Relaxed crystal structures

KFePO4 (Pmn21), relaxed in r2SCAN+U+rVV10:
{"group": "Pmn2_1", "cell": {"a": 5.516, "b": 7.761, "c": 4.948}, "sites": [["K", "2a", 0, 0.556, 0.81], ["Fe", "2a", 0, 1.0071, 0.961], ["P", "2a", 0, 0.2228, 0.4052], ["O", "2a", 0, 0.2148, 0.7136], ["O", "2a", 0, 0.4088, 0.3119], ["O", "4b", 0.2212, 0.1217, 0.284]]}

LiFePO4 (Cmcm), relaxed in r2SCAN+U+rVV10:
{"group": "Cmcm", "cell": {"a": 5.565, "b": 8.231, "c": 6.123}, "sites": [["Fe", "4a", 0, 0, 0], ["P", "4c", 0, 0.3511, 0.25], ["Li", "4c", 0, 0.6645, 0.25], ["O", "8f", 0, 0.2462, 0.044], ["O", "8g", 0.2223, 0.4661, 0.25]]}

KFeSiO4 (P63), relaxed in r2SCAN+U+rVV10:
{"group": "P6_3", "cell": {"a": 5.209, "c": 8.995}, "sites": [["K", "2a", 0, 0, 0.25], ["Fe", "2b", "1/3", "2/3", 0.0553], ["Si", "2b", "1/3", "2/3", 0.4411], ["O", "6c", 0.6541, 0.0307, 0.998], ["O", "2b", "1/3", "2/3", 0.261]]}

LiFeSiO4 (Pc), relaxed in r2SCAN+U+rVV10:
{"group": "Pn", "cell": {"a": 6.218, "b": 5.376, "c": 4.97, "beta": 90.74}, "sites": [["Li", "2a", 0.5, 0.8438, 0], ["Fe", "2a", 0.2506, 0.3336, 0.0015], ["Si", "2a", 0.0031, 0.8342, 0.0072], ["O", "2a", 0.2164, 0.6727, 0.9284], ["O", "2a", 0.7834, 0.7163, 0.875], ["O", "2a", 0.0276, 0.1178, 0.895], ["O", "2a", 0.9789, 0.8293, 0.3335]]}

KFeSiO4 (F-43m), relaxed in r2SCAN+U+rVV10:
{"group": "F-43m", "cell": {"a": 7.98}, "sites": [["Fe", "4a", 0, 0, 0], ["Si", "4c", 0.25, 0.25, 0.25], ["K", "4b", 0.5, 0.5, 0.5], ["O", "16e", 0.1335, 0.1335, 0.1335]]}

CsFeSiO4 (P63), relaxed in r2SCAN+U+rVV10:
{"group": "P6_3", "cell": {"a": 5.483, "c": 9.101}, "sites": [["Cs", "2a", 0, 0, 0.25], ["Fe", "2b", "1/3", "2/3", 0.0586], ["Si", "2b", "1/3", "2/3", 0.4419], ["O", "6c", 0.6061, 0.0268, 0.999], ["O", "2b", "1/3", "2/3", 0.2634]]}

FeHPO4 (P21), relaxed in r2SCAN+U+rVV10:
{"group": "P2_1", "cell": {"a": 5.918, "b": 4.725, "c": 5.103, "beta": 91.77}, "sites": [["Fe", "2a", 0.7569, 0.99, 0.9103], ["P", "2a", 0.7531, 0.3939, 0.3257], ["O", "2a", 0.7729, 0.731, 0.3042], ["O", "2a", 0.7931, 0.3022, 0.6071], ["O", "2a", 0.9406, 0.2735, 0.1526], ["O", "2a", 0.528, 0.3092, 0.1994], ["H", "2a", 0.9334, 0.7878, 0.3515]]}

Fe(SO4)F (C2/c), relaxed in r2SCAN+U+rVV10:
{"group": "C2/c", "cell": {"a": 6.743, "b": 7.833, "c": 7.177, "beta": 117.01}, "sites": [["Fe", "4b", 0, 0.5, 0], ["S", "4e", 0, 0.1647, 0.25], ["F", "4e", 0, 0.5892, 0.25], ["O", "8f", 0.1781, 0.0553, 0.4012], ["O", "8f", 0.0916, 0.2718, 0.1378]]}

LiFePO4 (P4/n), relaxed in r2SCAN+U+rVV10:
{"group": "P4/n", "origin": 2, "cell": {"a": 6.206, "c": 5.002}, "sites": [["Fe", "2c", 0.25, 0.25, 0.1741], ["P", "2a", 0.25, 0.75, 0], ["Li", "2b", 0.25, 0.75, 0.5], ["O", "8g", 0.3137, 0.5656, 0.1907]]}

BaFeAlO4 (P63), relaxed in r2SCAN+U+rVV10:
{"group": "P6_3", "cell": {"a": 5.283, "c": 8.982}, "sites": [["Ba", "2a", 0, 0, 0.25], ["Fe", "2b", "1/3", "2/3", 0.0498], ["Al", "2b", "1/3", "2/3", 0.4491], ["O", "6c", 0.6722, 0.0169, 0.0019], ["O", "2b", "1/3", "2/3", 0.2555]]}

BaFeBO4 (P63), relaxed in r2SCAN+U+rVV10:
{"group": "P6_3", "cell": {"a": 4.991, "c": 8.596}, "sites": [["Ba", "2a", 0, 0, 0.25], ["Fe", "2b", "1/3", "2/3", 0.0423], ["B", "2b", "1/3", "2/3", 0.4342], ["O", "6c", 0.6666, 0.0525, -0.0122], ["O", "2b", "1/3", "2/3", 0.2598]]}

CsFeTiO4 (F-43m), relaxed in r2SCAN+U+rVV10:
{"group": "F-43m", "cell": {"a": 8.454}, "sites": [["Fe", "4a", 0, 0, 0], ["Ti", "4c", 0.25, 0.25, 0.25], ["Cs", "4b", 0.5, 0.5, 0.5], ["O", "16e", 0.1268, 0.1268, 0.1268]]}

CsFeGeO4 (F-43m), relaxed in r2SCAN+U+rVV10:
{"group": "F-43m", "cell": {"a": 8.275}, "sites": [["Fe", "4a", 0, 0, 0], ["Ge", "4c", 0.25, 0.25, 0.25], ["Cs", "4b", 0.5, 0.5, 0.5], ["O", "16e", 0.1292, 0.1292, 0.1292]]}

CsFeGeO4 (P63), relaxed in r2SCAN+U+rVV10:
{"group": "P6_3", "cell": {"a": 5.54, "c": 9.398}, "sites": [["Cs", "2a", 0, 0, 0.25], ["Fe", "2b", "1/3", "2/3", 0.06], ["Ge", "2b", "1/3", "2/3", 0.4438], ["O", "6c", 0.6235, 0.0141, 0.0014], ["O", "2b", "1/3", "2/3", 0.2579]]}
